FrAu2CuS2 (C2/m)

The starting structure is a guess, made by putting other elements into another crystal's structure, with its cell estimated from like compounds, by learned potentials and a fit to DFT's volumes.

We optimised the atoms and lattice with plane-wave r2SCAN in our DFT code, keeping the symmetry. We then ran the hybrid HSE06 (our DFT code) and PBEsol+SOC (VASP) on the result. For comparison we relaxed it with PBEsol (our DFT code).

Computing times, on virtual CPUs of a shared AMD EPYC server
Method | k-points | One run
r2SCAN (our DFT code) | 5×5×5 | 69 s on 1 CPU
PBEsol (our DFT code) | 5×5×5 | 53 s on 1 CPU
PBEsol+SOC (VASP) | 5×5×5 | not given
r2SCAN+D3(BJ) (our DFT code) | 5×5×5 | 44 s on 1 CPU
TASK (VASP) | 5×5×5 | not given
HSE06 (our DFT code) | 3×3×3 | 62 s on 1 CPU
HISS (our DFT code) | 3×3×3 | 65 s on 1 CPU
One run is the wall time to compute the 6-atom cell from scratch, at fixed geometry with those k-points, plus any analysis of its bands, orbitals and charges, which differs between methods.

The formation energy's elemental references include the S8 molecule.

Band gap (eV): r2SCAN gives 1.56, HSE06 gives 2.19, PBEsol gives 1.15, PBEsol+SOC gives 1.24
Formation energy (eV/atom): r2SCAN gives −0.593, PBEsol gives −0.462
Volume per atom (Å³): r2SCAN gives 30.13, PBEsol gives 28.85
Mean static permittivity: r2SCAN gives 7.1, PBEsol gives 8.4
Bulk modulus (GPa): PBEsol gives 14
Harmonic-mean electron mass (m_e): r2SCAN gives 0.350, PBEsol gives 0.316
Harmonic-mean hole mass (m_e): r2SCAN gives 0.55, PBEsol gives 0.47
Mean electronic permittivity: r2SCAN gives 4.96, PBEsol gives 5.88
Shear modulus (GPa): PBEsol gives 7
Debye temperature from elasticity (K): PBEsol gives 107

In r2SCAN the gap is indirect; the valence edge is mainly S p, Cu d and Au d. The machine-learned potential PET-MAD-S 1.6 has no result, as it relaxes the parent to another structure.

At 0 K, r2SCAN finds no imaginary vibration at the zone centre.

{"space_group": "C2/m (No. 12)", "abc_angstrom": [9.441, 6.399, 5.996], "angles": [90, 93.42, 90], "sites": [["S", "4i", 0.6551, 0, 0.2495], ["Cu", "2d", 0, 0.5, 0.5], ["Au", "4f", 0.25, 0.25, 0.5], ["Fr", "2a", 0, 0, 0]]}